Relaxed structures from a DFT study of interstitial H near the interface of Si4O5N2 on Si(001)

They can include metastable forms and reference structures, such as a clean host or a free molecule. Learned potentials proposed many of the starting structures, and made any amorphous part.

A periodic cell (H7N22O54Si154, charge +1), relaxed in r2SCAN:
237
Lattice="11.5491 0 0 0 11.5491 0 -0.5436 -0.5228 28.8671" pbc="T T T"
O 10.938 7.297 0.168
O 3.305 11.334 0.314
O 0.399 11.366 0.291
Si 10.308 11.416 0.487
Si 9.372 3.844 0.618
O 5.129 6.01 0.587
Si 4.583 7.537 0.631
Si 4.944 11.245 0.625
Si 2.164 3.574 0.679
Si 5.137 3.262 0.852
Si 9.503 7.484 1.012
Si 2.283 7.608 0.997
Si 1.849 11.362 1.115
Si 9.535 1.768 1.812
O 5.568 8.063 1.819
Si 5.451 5.233 2.039
Si 1.8 5.551 2.023
Si 9.563 9.604 1.978
Si 5.466 1.438 2.15
Si 1.831 1.831 2.239
Si 9.388 5.55 2.236
Si 5.535 9.652 2.28
Si 1.822 9.433 2.371
Si 7.561 1.728 3.273
Si 11.346 1.868 3.413
Si 7.381 5.598 3.41
Si 11.418 5.571 3.436
Si 7.612 9.654 3.389
Si 3.643 5.562 3.519
Si 11.351 9.464 3.52
Si 3.681 1.721 3.648
Si 3.691 9.564 3.734
Si 7.491 3.653 4.742
Si 7.497 7.609 4.701
Si 7.578 -0.068 4.822
Si 11.353 7.509 4.82
Si 11.356 11.454 4.788
Si 3.692 3.686 4.924
Si 11.371 3.71 4.862
Si 3.697 7.517 4.878
Si 3.637 11.439 5.057
Si 9.402 7.534 6.139
Si 9.471 -0.104 6.197
Si 1.738 3.685 6.242
Si 5.637 3.676 6.222
Si 9.41 3.705 6.169
Si 1.734 7.535 6.192
Si 5.64 7.556 6.186
Si 5.653 11.428 6.226
Si 1.662 -0.111 6.258
Si 9.414 5.633 7.546
Si 1.701 9.477 7.539
Si 9.438 9.48 7.513
Si 1.719 1.783 7.618
Si 5.623 1.769 7.598
Si 9.45 1.795 7.575
Si 1.739 5.631 7.583
Si 5.645 5.63 7.557
Si 5.616 9.482 7.554
Si 3.676 1.757 8.925
Si 7.532 1.762 8.948
Si 3.693 5.635 8.919
Si 11.349 5.634 8.931
Si 3.645 9.498 8.871
Si 7.534 9.492 8.915
Si 11.351 9.486 8.908
Si 11.36 1.781 8.963
Si 7.529 5.633 8.955
Si -0.18 -0.16 10.315
Si 3.656 -0.166 10.285
Si 7.52 -0.157 10.324
Si -0.179 3.698 10.299
Si 3.681 3.68 10.265
Si 7.518 3.685 10.28
Si -0.179 7.589 10.277
Si 3.656 7.599 10.256
Si 7.527 7.585 10.285
Si 9.432 3.647 11.622
Si 1.767 3.661 11.639
Si 5.594 3.688 11.633
Si 9.458 7.609 11.634
Si 5.578 7.663 11.613
Si 1.76 -0.169 11.688
Si 5.561 -0.157 11.665
Si 9.452 -0.153 11.687
Si 1.744 7.562 11.658
Si 9.475 5.616 12.847
Si 5.532 5.699 12.852
Si 5.559 1.761 13.02
Si 1.751 5.59 12.966
Si 1.742 1.757 13.062
Si 9.439 1.763 13.06
Si 1.8 9.465 13.082
Si 5.611 9.526 13.114
Si 9.444 9.497 13.079
Si 7.511 5.777 14.048
Si -0.219 5.439 14.252
Si 3.689 5.675 14.313
Si -0.188 1.71 14.444
Si 7.476 1.726 14.385
Si 3.67 1.815 14.44
Si -0.155 9.421 14.401
Si 3.709 9.462 14.531
Si 7.551 9.627 14.519
Si 7.322 3.86 15.291
Si -0.131 7.365 15.529
Si 7.522 7.551 15.596
Si -0.188 -0.237 15.813
Si 3.734 -0.098 15.821
Si -0.268 3.613 15.839
Si 3.608 3.809 15.752
Si 3.728 7.476 15.877
Si 7.618 -0.013 16.061
Si 9.063 3.858 16.753
Si 5.619 4.445 16.808
Si 9.481 7.086 16.777
Si 1.678 6.879 16.929
Si 1.745 0.177 17.027
H 1.726 1.676 17.042
Si 5.772 6.799 16.951
Si 1.698 4.373 17.068
Si 5.578 -0.041 17.317
N 9.281 5.429 17.412
Si 9.676 -0.043 17.48
O 8.303 2.76 17.79
O 1.358 7.84 18.232
O 5.358 10.109 18.215
N 5.651 1.341 18.442
O 6.038 3.952 18.356
N 9.767 7.632 18.42
O 10.24 1.113 18.537
O 6.27 6.976 18.513
O 9.463 10.234 18.47
Si 6.9 2.598 18.617
O 1.977 3.713 18.556
Si 9.695 6.004 18.946
Si 1.841 -0.055 19.361
Si 9.38 8.934 19.427
O 11.124 5.435 19.461
N 3.555 -0.106 19.626
O 3.406 8.663 19.563
Si 4.419 9.935 19.554
Si 1.798 8.371 19.687
Si 4.537 1.317 19.8
Si 7.128 7.057 19.886
Si 10.866 1.32 20.038
N 1.043 1.486 19.956
Si 1.919 3.038 20.032
N 7.793 8.657 20.023
O 7.402 2.315 20.123
N 8.475 5.917 20.124
N 1.178 9.989 20.053
N 3.481 2.526 20.577
O 1.346 7.1 20.684
O 7.552 -0.31 20.823
Si 0.441 5.697 20.814
O 10.363 9.025 20.772
O 5.4 9.697 20.819
O 10.604 -0.003 20.926
O 10.142 2.503 20.89
H 6.141 6.829 20.943
O 1.319 4.292 20.981
Si 7.003 9.737 21.07
Si 7.044 1.179 21.246
Si -0.106 10.192 21.18
N 5.363 1.155 21.36
Si 9.006 5.632 21.723
N 10.739 5.865 22.028
H 2.886 0.537 22.104
Si 3.874 1.619 22.078
O 8.619 4.148 22.235
Si 9.252 2.665 22.257
O 8 1.642 22.467
O 8.095 6.67 22.576
O 7.288 9.254 22.611
O 0.549 10.36 22.671
Si 7.217 7.798 23.307
O 5.635 7.379 23.383
O 10.188 2.449 23.553
O 3.943 2.058 23.655
H 1.239 4.712 23.731
Si 10.954 6.158 23.71
O 10.798 7.74 24.082
Si 1.029 10.885 24.151
N 0.853 5.454 24.302
O 3.222 8.069 24.35
O 2.543 -0.086 24.38
H 7.071 4.41 24.35
O 9.65 5.531 24.475
O 0.082 0.556 24.616
Si 4.709 7.522 24.697
Si 3.584 1.047 24.914
Si 10.516 1.672 24.922
N 7.826 7.751 24.917
N 0.89 9.487 25.127
N 7.123 4.947 25.207
Si 8.395 6.103 25.319
Si 10.917 8.764 25.338
O 4.937 0.324 25.447
O 9.794 9.92 25.418
O 4.631 6.07 25.475
O 9.24 0.938 25.607
Si 2.194 8.494 25.554
N 5.375 8.665 25.792
O 11.051 2.787 25.957
Si 1.329 5.546 25.952
Si 7.054 8.857 26
N 7.288 10.572 26.012
O 3.009 1.945 26.138
Si 5.744 5.13 26.194
O 1.793 7.068 26.218
Si 8.921 11.028 26.229
O 2.458 4.469 26.389
Si 5.949 -0.083 26.659
O 10.893 7.944 26.732
O 2.958 9.353 26.682
N 5.071 3.658 26.799
N 8.882 6.202 26.948
Si 3.357 3.281 27.015
N -0.013 5.257 27.005
Si 4.465 9.102 27.17
O 6.545 1.292 27.337
Si -0.421 3.619 27.327
Si 10.479 6.538 27.427
O 6.402 5.864 27.547
O 7.384 8.393 27.535
O 9.226 11.004 27.826
Si 5.969 2.685 27.921
N 5.107 10.544 27.881
Si 7.664 6.855 27.964
O 9.778 3.559 28.205
H 7.162 4.527 28.238
O 4.445 7.85 28.183
O 0.643 2.855 28.26
O 7.344 3.566 28.475
H 1.217 7.317 28.509
N 3.15 2.984 28.728

A periodic cell (H7N22O54Si154, charge +1), relaxed in r2SCAN:
237
Lattice="11.5491 0 0 0 11.5491 0 -0.5436 -0.5228 28.8671" pbc="T T T"
O 10.875 7.304 0.137
O 0.414 11.344 0.29
O 3.317 11.321 0.32
Si 10.321 11.412 0.487
Si 9.303 3.83 0.56
O 5.158 6.024 0.587
Si 4.957 11.251 0.638
Si 2.2 3.555 0.69
Si 4.575 7.533 0.655
Si 5.184 3.281 0.834
Si 9.461 7.454 1.042
Si 2.277 7.587 1.024
Si 1.861 11.35 1.12
Si 9.578 1.779 1.799
O 5.563 8.071 1.833
Si 5.473 5.235 2.039
Si 1.803 5.526 2.038
Si 9.554 9.595 1.971
Si 5.492 1.456 2.139
Si 1.853 1.817 2.248
Si 9.389 5.498 2.229
Si 5.538 9.66 2.296
Si 1.825 9.425 2.384
Si 7.593 1.724 3.259
Si 11.363 1.857 3.414
Si 7.394 5.598 3.417
Si 11.412 5.557 3.437
Si 7.617 9.651 3.401
Si 3.66 5.561 3.517
Si 11.347 9.451 3.519
Si 3.71 1.718 3.645
Si 3.695 9.561 3.748
Si 7.505 3.646 4.739
Si 7.507 7.604 4.71
Si 7.592 -0.063 4.822
Si 11.359 7.496 4.821
Si 11.365 11.445 4.787
Si 3.707 3.683 4.923
Si 11.382 3.698 4.865
Si 3.705 7.511 4.884
Si 3.65 11.441 5.062
Si 9.412 7.529 6.145
Si 9.483 -0.108 6.199
Si 1.751 3.68 6.241
Si 5.651 3.669 6.222
Si 9.42 3.698 6.171
Si 1.74 7.53 6.194
Si 5.649 7.552 6.191
Si 5.667 11.424 6.228
Si 1.672 11.432 6.258
Si 9.424 5.626 7.548
Si 1.712 9.472 7.54
Si 9.449 9.476 7.516
Si 1.728 1.778 7.617
Si 5.633 1.764 7.6
Si 9.46 1.79 7.578
Si 1.749 5.625 7.584
Si 5.657 5.623 7.559
Si 5.627 9.479 7.557
Si 3.685 1.751 8.925
Si 3.704 5.63 8.92
Si 11.36 5.629 8.933
Si 3.655 9.494 8.873
Si 7.545 9.487 8.918
Si 11.362 9.483 8.91
Si 7.542 1.757 8.951
Si 11.37 1.778 8.965
Si 7.54 5.628 8.957
Si -0.17 -0.163 10.318
Si 3.665 -0.17 10.287
Si 7.53 -0.162 10.327
Si -0.17 3.694 10.302
Si 3.691 3.676 10.265
Si 7.528 3.68 10.284
Si -0.169 7.585 10.279
Si 3.667 7.595 10.258
Si 7.538 7.58 10.288
Si 9.442 3.643 11.625
Si 1.777 3.657 11.641
Si 5.603 3.684 11.635
Si 9.469 7.605 11.636
Si 5.588 7.659 11.615
Si 1.77 -0.172 11.691
Si 5.57 -0.162 11.667
Si 9.462 -0.156 11.689
Si 1.754 7.559 11.659
Si 9.485 5.613 12.85
Si 5.542 5.694 12.854
Si 5.568 1.756 13.022
Si 1.761 5.586 12.967
Si 1.752 1.754 13.065
Si 9.449 1.759 13.063
Si 1.809 9.462 13.085
Si 5.62 9.523 13.116
Si 9.454 9.493 13.082
Si 7.52 5.773 14.051
Si -0.208 5.436 14.255
Si 3.698 5.671 14.315
Si -0.178 1.708 14.447
Si 7.485 1.722 14.388
Si 3.68 1.81 14.443
Si -0.146 9.419 14.405
Si 3.718 9.459 14.533
Si 7.56 9.624 14.521
Si 7.331 3.855 15.293
Si -0.12 7.362 15.532
Si 7.53 7.549 15.599
Si -0.177 -0.238 15.815
Si 3.743 -0.102 15.825
Si -0.26 3.611 15.843
Si 3.616 3.805 15.754
Si 3.735 7.473 15.877
Si 7.627 -0.017 16.065
Si 9.069 3.853 16.755
Si 5.626 4.443 16.808
Si 9.49 7.081 16.776
Si 1.688 6.875 16.933
Si 1.754 0.172 17.032
Si 5.777 6.796 16.952
H 1.737 1.671 17.054
Si 1.707 4.369 17.072
Si 5.588 -0.045 17.322
N 9.282 5.426 17.416
Si 9.688 -0.041 17.481
O 8.309 2.758 17.796
O 1.373 7.837 18.239
O 5.368 10.106 18.224
N 5.661 1.337 18.448
O 6.043 3.952 18.358
N 9.778 7.628 18.421
O 10.246 1.113 18.544
O 6.267 6.974 18.519
O 9.485 10.232 18.47
Si 6.906 2.6 18.62
O 1.986 3.709 18.561
Si 9.7 6.002 18.947
Si 1.849 -0.06 19.366
Si 9.396 8.932 19.423
O 11.127 5.426 19.462
N 3.564 -0.111 19.633
O 3.418 8.659 19.581
Si 4.429 9.932 19.563
Si 1.808 8.367 19.694
Si 4.546 1.312 19.805
Si 7.133 7.065 19.883
Si 10.874 1.317 20.043
N 1.051 1.481 19.962
Si 1.928 3.031 20.035
N 7.804 8.662 20.014
O 7.404 2.329 20.131
N 8.48 5.924 20.129
N 1.187 9.983 20.064
N 3.489 2.519 20.584
O 1.351 7.093 20.688
O 7.566 -0.299 20.809
Si 0.448 5.689 20.81
O 10.37 9.02 20.775
O 5.417 9.698 20.826
O 10.612 -0.006 20.932
O 10.152 2.499 20.901
O 1.327 4.286 20.984
H 6.16 6.843 20.955
Si 7.022 9.748 21.059
Si 7.051 1.184 21.246
Si -0.101 10.187 21.185
N 5.371 1.149 21.365
Si 9.01 5.629 21.722
N 10.744 5.852 22.025
H 2.899 0.52 22.106
Si 3.88 1.608 22.083
O 8.623 4.149 22.244
Si 9.258 2.664 22.264
O 8.007 1.641 22.471
O 8.104 6.656 22.608
O 7.335 9.27 22.6
O 0.543 10.352 22.683
Si 7.231 7.821 23.298
O 5.646 7.438 23.381
O 10.184 2.465 23.57
O 3.946 2.046 23.659
H 1.267 4.739 23.719
Si 10.973 6.169 23.694
O 10.803 7.761 24.015
Si 1.014 10.888 24.161
N 0.867 5.466 24.3
O 2.523 -0.084 24.389
H 7.076 4.335 24.36
O 3.223 8.093 24.358
O 9.678 5.554 24.501
O 0.064 0.556 24.622
Si 4.706 7.523 24.695
Si 3.581 1.039 24.921
Si 10.506 1.676 24.934
N 7.845 7.758 24.918
N 0.865 9.486 25.145
N 7.108 4.942 25.169
Si 8.351 6.11 25.226
Si 10.882 8.769 25.285
O 4.917 0.278 25.438
O 4.596 6.032 25.37
O 9.774 9.935 25.379
O 9.223 0.947 25.61
Si 2.186 8.509 25.558
N 5.391 8.616 25.838
Si 1.353 5.548 25.95
O 11.047 2.782 25.977
Si 7.067 8.853 26.024
N 7.279 10.565 26.026
O 3.022 1.951 26.14
Si 5.711 5.138 26.159
O 1.762 7.089 26.225
Si 8.911 11.032 26.228
O 2.472 4.472 26.398
O 10.739 7.888 26.644
Si 5.935 -0.071 26.666
O 2.959 9.374 26.669
N 5.092 3.672 26.793
Si 3.395 3.283 27.019
N 0.006 5.247 27.003
N 8.835 6.04 26.956
H 8.755 5.038 27.181
Si 4.456 9.107 27.186
O 6.501 1.306 27.314
Si -0.379 3.599 27.352
O 6.287 6.036 27.406
Si 10.505 6.511 27.43
O 7.548 8.364 27.513
O 9.252 10.993 27.815
Si 6.069 2.755 27.94
N 5.116 10.536 27.891
Si 7.553 6.822 28.015
O 9.826 3.654 28.23
O 4.397 7.879 28.218
O 0.672 2.82 28.27
O 7.424 3.482 28.466
H 1.194 7.298 28.538
N 3.178 2.989 28.729

A periodic cell (H7N22O54Si154, charge -1), relaxed in r2SCAN:
237
Lattice="11.5491 0 0 0 11.5491 0 -0.5436 -0.5228 28.8671" pbc="T T T"
O 0.609 11.317 0.069
O 10.881 7.404 0.152
Si 10.507 11.285 0.282
Si 9.171 4.018 0.369
O 3.411 11.281 0.361
O 5.137 6.042 0.571
Si 2.161 3.563 0.665
Si 4.569 7.56 0.65
Si 5.047 11.258 0.676
H 9.152 2.596 0.801
Si 5.18 3.291 0.808
Si 2.27 7.583 1.034
Si 9.453 7.562 1.048
Si 1.922 11.322 1.075
O 5.571 8.065 1.829
Si 5.461 5.243 2.016
Si 1.788 5.516 2.039
Si 9.567 9.747 2.041
Si 9.57 0.813 2.239
Si 5.516 1.485 2.153
Si 1.816 1.783 2.22
Si 9.363 5.533 2.164
Si 5.594 9.641 2.335
Si 1.814 9.422 2.388
Si 7.591 1.683 3.326
Si 11.373 5.5 3.405
Si 7.393 5.57 3.402
Si 11.377 1.696 3.491
Si 3.65 5.542 3.51
Si 7.64 9.573 3.478
Si 3.69 1.7 3.617
Si 11.351 9.42 3.554
Si 3.701 9.544 3.734
Si 7.484 3.627 4.745
Si 7.469 7.543 4.744
Si 11.365 3.63 4.833
Si 11.349 7.437 4.806
Si 3.695 3.657 4.913
Si 3.694 7.491 4.883
Si 7.563 11.434 4.868
Si 11.435 11.359 4.889
Si 3.657 11.421 5.057
Si 9.402 7.487 6.144
Si 1.732 3.645 6.227
Si 5.635 3.651 6.229
Si 9.412 3.667 6.163
Si 1.727 7.483 6.193
Si 5.62 7.501 6.221
Si 9.485 11.403 6.211
Si 1.723 11.367 6.327
Si 5.653 11.383 6.262
Si 9.421 5.591 7.549
Si 9.445 9.438 7.521
Si 5.621 1.741 7.608
Si 1.735 1.753 7.627
Si 9.456 1.761 7.579
Si 1.745 5.582 7.587
Si 5.621 5.584 7.588
Si 1.733 9.405 7.576
Si 5.608 9.434 7.58
Si 3.682 1.734 8.943
Si 3.683 5.594 8.949
Si 11.354 5.6 8.936
Si 3.657 9.44 8.915
Si 7.539 9.456 8.923
Si 11.36 9.451 8.915
Si 7.537 1.735 8.952
Si 11.368 1.755 8.965
Si 7.53 5.599 8.956
Si -0.173 -0.187 10.317
Si 7.523 -0.185 10.327
Si 3.68 3.647 10.292
Si -0.173 3.669 10.307
Si 7.521 3.656 10.288
Si -0.172 7.557 10.286
Si 3.663 7.552 10.294
Si 7.533 7.551 10.293
Si 3.657 11.353 10.296
Si 9.437 3.624 11.628
Si 5.601 3.666 11.647
Si 5.591 7.631 11.632
Si 9.464 7.583 11.641
Si 1.762 -0.19 11.698
Si 5.564 -0.18 11.672
Si 9.457 -0.174 11.689
Si 1.766 3.636 11.657
Si 1.744 7.537 11.676
Si 9.483 5.594 12.855
Si 5.544 5.673 12.87
Si 5.563 1.74 13.029
Si 1.753 5.567 12.981
Si 1.742 1.736 13.076
Si 9.443 1.742 13.066
Si 1.803 9.446 13.092
Si 5.617 9.506 13.121
Si 9.449 9.478 13.083
Si 7.522 5.76 14.06
Si -0.215 5.424 14.267
Si 3.694 5.661 14.322
Si 7.48 1.714 14.393
Si 3.673 1.801 14.448
Si -0.152 9.408 14.408
Si -0.187 1.698 14.456
Si 3.714 9.451 14.538
Si 7.556 9.617 14.524
Si 7.332 3.847 15.303
Si -0.126 7.355 15.539
Si 7.529 7.543 15.6
Si -0.182 -0.25 15.818
Si 3.738 -0.108 15.831
Si 3.609 3.798 15.761
Si -0.266 3.603 15.855
Si 3.731 7.467 15.882
Si 7.621 -0.021 16.069
Si 9.067 3.858 16.767
Si 5.62 4.443 16.807
Si 9.486 7.085 16.785
Si 1.683 6.878 16.941
Si 1.748 0.173 17.035
H 1.729 1.672 17.043
Si 5.776 6.796 16.953
Si 1.702 4.371 17.076
Si 5.581 -0.04 17.328
N 9.28 5.431 17.427
Si 9.684 -0.041 17.475
O 8.303 2.763 17.805
O 1.371 7.849 18.24
O 5.356 10.113 18.229
N 5.652 1.346 18.45
O 6.034 3.96 18.359
N 9.772 7.641 18.425
O 10.254 1.123 18.518
O 6.27 6.983 18.514
O 9.475 10.243 18.472
Si 6.896 2.608 18.622
O 1.985 3.72 18.566
Si 9.691 6.014 18.96
Si 1.842 -0.045 19.37
Si 9.383 8.944 19.43
O 11.122 5.446 19.471
N 3.557 -0.095 19.636
O 3.406 8.675 19.588
Si 4.421 9.946 19.572
Si 1.796 8.382 19.701
Si 4.541 1.326 19.813
Si 7.124 7.078 19.892
Si 10.864 1.34 20.025
N 1.044 1.498 19.959
Si 1.922 3.048 20.044
N 7.79 8.681 20.013
O 7.391 2.349 20.132
N 8.47 5.943 20.131
N 1.174 10 20.059
N 3.486 2.537 20.584
O 1.341 7.11 20.691
O 7.555 -0.278 20.793
Si 0.43 5.708 20.832
O 10.361 9.045 20.776
O 5.41 9.719 20.829
O 10.592 0.017 20.907
O 10.132 2.534 20.851
H 6.128 6.856 20.94
O 1.316 4.302 20.986
Si 7.018 9.767 21.069
Si -0.112 10.218 21.187
Si 7.053 1.203 21.251
N 5.371 1.171 21.367
Si 8.992 5.675 21.742
N 10.728 5.882 22.035
H 2.902 0.548 22.105
Si 3.883 1.635 22.093
Si 9.261 2.711 22.235
O 8.597 4.18 22.215
O 8.029 1.664 22.456
O 8.077 6.732 22.56
O 7.337 9.316 22.602
O 0.544 10.418 22.665
Si 7.227 7.868 23.329
O 5.632 7.508 23.369
O 10.239 2.536 23.497
O 3.954 2.087 23.656
Si 10.943 6.202 23.72
H 1.186 4.715 23.786
O 10.818 7.795 24.027
Si 1.018 10.948 24.155
H 7.048 4.436 24.349
N 0.851 5.516 24.306
O 3.221 8.188 24.335
O 2.534 -0.034 24.366
O 9.62 5.6 24.467
O 0.09 0.639 24.591
Si 4.696 7.598 24.69
Si 3.579 1.086 24.931
Si 10.52 1.758 24.885
N 7.83 7.813 24.925
N 0.87 9.553 25.124
N 7.07 5.028 25.168
Si 8.356 6.147 25.337
Si 10.891 8.819 25.29
O 9.777 9.987 25.262
O 4.559 6.108 25.354
O 4.912 0.335 25.455
O 9.202 1.01 25.455
Si 2.195 8.587 25.551
N 5.377 8.691 25.83
O 11.04 2.864 25.928
Si 1.325 5.632 25.966
Si 7.061 8.904 26.044
N 7.291 10.63 26.006
Si 8.931 -0.451 26.112
O 2.985 2.007 26.119
Si 5.688 5.231 26.162
O 1.796 7.158 26.204
O 2.424 4.529 26.405
Si 5.96 -0.008 26.672
O 10.823 7.999 26.677
O 2.966 9.464 26.657
N 5.026 3.752 26.759
Si 3.35 3.34 27.012
N -0.025 5.352 26.993
N 8.833 6.227 26.957
Si 4.457 9.174 27.19
O 6.508 1.399 27.276
Si -0.411 3.703 27.307
O 6.245 6.162 27.379
Si 10.421 6.604 27.424
O 7.458 8.463 27.559
O 9.412 -0.432 27.653
Si 6.03 2.852 27.874
N 5.152 10.592 27.898
Si 7.593 6.87 27.976
O 0.66 2.919 28.217
O 9.805 3.687 28.165
O 4.345 7.961 28.238
O 7.311 3.736 28.298
H 1.207 7.29 28.542
N 3.154 2.991 28.722

A periodic cell (H7N22O54Si154, charge -1), relaxed in r2SCAN:
237
Lattice="11.5491 0 0 0 11.5491 0 -0.5436 -0.5228 28.8671" pbc="T T T"
O 10.87 7.32 0.142
O 0.434 11.341 0.242
O 3.316 11.327 0.297
Si 10.343 11.426 0.495
Si 9.294 3.833 0.565
O 5.157 6.035 0.581
Si 4.567 7.541 0.65
Si 4.953 11.267 0.649
Si 2.205 3.57 0.703
Si 5.184 3.293 0.845
Si 2.274 7.595 1.032
Si 9.46 7.471 1.065
Si 1.863 11.359 1.108
Si 9.573 1.784 1.789
O 5.574 8.094 1.8
Si 5.474 5.245 2.04
Si 1.796 5.533 2.042
Si 9.555 9.619 1.974
Si 5.494 1.465 2.137
Si 1.846 1.826 2.238
Si 9.386 5.501 2.227
Si 5.547 9.674 2.293
Si 1.826 9.441 2.384
Si 7.595 1.74 3.24
Si 11.359 1.86 3.404
Si 7.391 5.613 3.416
Si 11.405 5.573 3.434
Si 7.622 9.66 3.4
Si 3.658 5.574 3.513
Si 11.347 9.463 3.524
Si 3.706 1.732 3.633
Si 3.701 9.57 3.743
Si 7.49 3.657 4.74
Si 7.51 7.615 4.722
Si 7.595 -0.047 4.818
Si 11.351 7.508 4.833
Si 11.366 11.457 4.796
Si 3.698 3.695 4.92
Si 11.373 3.707 4.858
Si 3.699 7.523 4.893
Si 3.655 11.454 5.057
Si 5.669 -0.112 6.228
Si 9.48 -0.101 6.204
Si 1.742 3.694 6.239
Si 5.642 3.69 6.226
Si 9.411 3.709 6.166
Si 1.735 7.545 6.202
Si 9.409 7.54 6.16
Si 5.646 7.566 6.196
Si 1.677 -0.111 6.259
Si 9.425 5.633 7.547
Si 1.714 9.483 7.546
Si 9.443 9.488 7.519
Si 1.726 1.791 7.612
Si 5.626 1.78 7.596
Si 9.455 1.803 7.572
Si 1.741 5.635 7.582
Si 5.64 5.637 7.559
Si 5.622 9.495 7.557
Si 3.68 1.764 8.926
Si 7.537 1.771 8.947
Si 3.693 5.646 8.927
Si 11.355 5.638 8.937
Si 3.654 9.503 8.885
Si 7.54 9.502 8.921
Si 11.358 9.497 8.913
Si 11.365 1.788 8.961
Si 7.533 5.641 8.951
Si 3.659 -0.157 10.295
Si -0.178 -0.147 10.322
Si 7.521 -0.147 10.33
Si -0.169 3.704 10.305
Si 3.684 3.688 10.27
Si 7.521 3.692 10.282
Si -0.174 7.597 10.282
Si 3.659 7.604 10.273
Si 7.532 7.592 10.289
Si 1.773 3.666 11.645
Si 5.598 3.697 11.635
Si 9.437 3.654 11.623
Si 9.463 7.62 11.634
Si 5.586 7.668 11.617
Si 1.76 -0.157 11.693
Si 5.563 -0.147 11.669
Si 9.454 -0.141 11.692
Si 1.747 7.572 11.661
Si 9.481 5.627 12.847
Si 5.539 5.704 12.856
Si 5.559 1.77 13.023
Si 1.755 5.599 12.967
Si 1.748 1.766 13.071
Si 9.44 1.773 13.067
Si 1.801 9.475 13.081
Si 5.614 9.536 13.117
Si 9.445 9.507 13.084
Si 7.516 5.782 14.056
Si -0.213 5.452 14.259
Si 3.693 5.685 14.319
Si 7.476 1.738 14.394
Si -0.152 9.433 14.407
Si -0.185 1.724 14.453
Si 3.676 1.825 14.451
Si 3.708 9.472 14.534
Si 7.553 9.634 14.529
Si 7.322 3.868 15.304
Si -0.127 7.378 15.537
Si 7.52 7.558 15.604
Si -0.189 -0.224 15.819
Si 3.739 -0.09 15.829
Si -0.263 3.629 15.846
Si 3.61 3.819 15.76
Si 3.727 7.488 15.881
Si 7.622 -0.008 16.066
Si 9.066 3.867 16.757
Si 5.619 4.458 16.815
Si 9.482 7.097 16.774
Si 1.682 6.886 16.931
Si 1.747 0.188 17.03
Si 5.769 6.805 16.953
H 1.723 1.685 17.08
Si 1.7 4.388 17.068
Si 5.586 -0.035 17.32
N 9.276 5.441 17.425
Si 9.68 -0.026 17.48
O 8.31 2.78 17.817
O 1.368 7.849 18.247
O 5.369 10.123 18.241
O 6.034 3.964 18.372
N 9.773 7.643 18.428
N 5.659 1.347 18.458
O 6.26 6.991 18.527
O 9.484 10.254 18.488
O 10.237 1.125 18.557
Si 6.901 2.615 18.624
O 1.979 3.729 18.568
Si 9.695 6.017 18.948
Si 1.844 -0.047 19.36
Si 9.392 8.947 19.426
O 11.12 5.44 19.472
N 3.558 -0.098 19.644
O 3.413 8.673 19.597
Si 4.426 9.947 19.571
Si 1.803 8.38 19.696
Si 4.542 1.324 19.806
Si 7.13 7.079 19.884
Si 10.869 1.329 20.048
N 1.046 1.495 19.971
Si 1.922 3.046 20.035
N 7.801 8.677 20.023
O 7.396 2.343 20.14
N 8.477 5.938 20.135
N 1.182 9.997 20.067
N 3.483 2.532 20.588
O 1.347 7.107 20.698
O 7.561 -0.286 20.822
Si 0.444 5.702 20.816
O 10.364 9.034 20.784
O 5.411 9.711 20.839
O 10.61 0.01 20.945
O 10.148 2.511 20.912
O 1.323 4.3 20.993
H 6.161 6.858 20.961
Si 7.017 9.759 21.067
Si -0.104 10.201 21.188
Si 7.043 1.199 21.251
N 5.364 1.161 21.371
Si 9.007 5.644 21.725
N 10.739 5.863 22.032
H 2.889 0.532 22.107
Si 3.871 1.618 22.083
O 8.618 4.163 22.248
Si 9.251 2.678 22.271
O 7.998 1.657 22.478
O 8.102 6.673 22.609
O 7.332 9.282 22.608
O 0.543 10.363 22.686
Si 7.23 7.833 23.306
O 5.645 7.449 23.383
O 10.174 2.479 23.578
O 3.94 2.059 23.658
H 1.245 4.736 23.731
Si 10.967 6.181 23.702
O 10.802 7.774 24.018
Si 1.011 10.901 24.164
N 0.862 5.478 24.303
O 2.519 -0.069 24.388
H 7.077 4.349 24.363
O 3.222 8.102 24.354
O 9.67 5.568 24.503
O 0.06 0.571 24.617
Si 4.706 7.535 24.699
Si 3.58 1.053 24.925
Si 10.503 1.69 24.943
N 7.843 7.769 24.924
N 0.862 9.498 25.143
N 7.104 4.958 25.171
Si 8.348 6.121 25.242
Si 10.879 8.781 25.291
O 4.915 0.288 25.433
O 4.595 6.043 25.369
O 9.773 9.949 25.378
O 9.223 0.955 25.613
Si 2.186 8.521 25.555
N 5.388 8.631 25.836
O 11.052 2.797 25.976
Si 1.349 5.559 25.956
Si 7.063 8.865 26.031
N 7.277 10.577 26.024
O 3.018 1.967 26.135
Si 5.709 5.149 26.167
O 1.758 7.102 26.217
Si 8.91 11.042 26.24
O 2.472 4.485 26.39
O 10.737 7.897 26.644
Si 5.931 -0.06 26.67
O 2.96 9.396 26.653
N 5.09 3.684 26.789
Si 3.394 3.296 27.027
N 0.002 5.262 27.004
N 8.834 6.052 26.965
H 8.753 5.051 27.2
Si 4.451 9.121 27.189
O 6.499 1.321 27.299
Si -0.379 3.611 27.362
O 6.288 6.058 27.4
Si 10.504 6.524 27.442
O 7.544 8.377 27.515
O 9.255 10.996 27.817
Si 6.066 2.766 27.949
N 5.114 10.545 27.888
Si 7.551 6.838 28.034
O 9.821 3.655 28.223
O 4.373 7.876 28.194
O 0.692 2.844 28.258
O 7.431 3.5 28.434
H 1.19 7.316 28.545
N 3.182 3.001 28.725
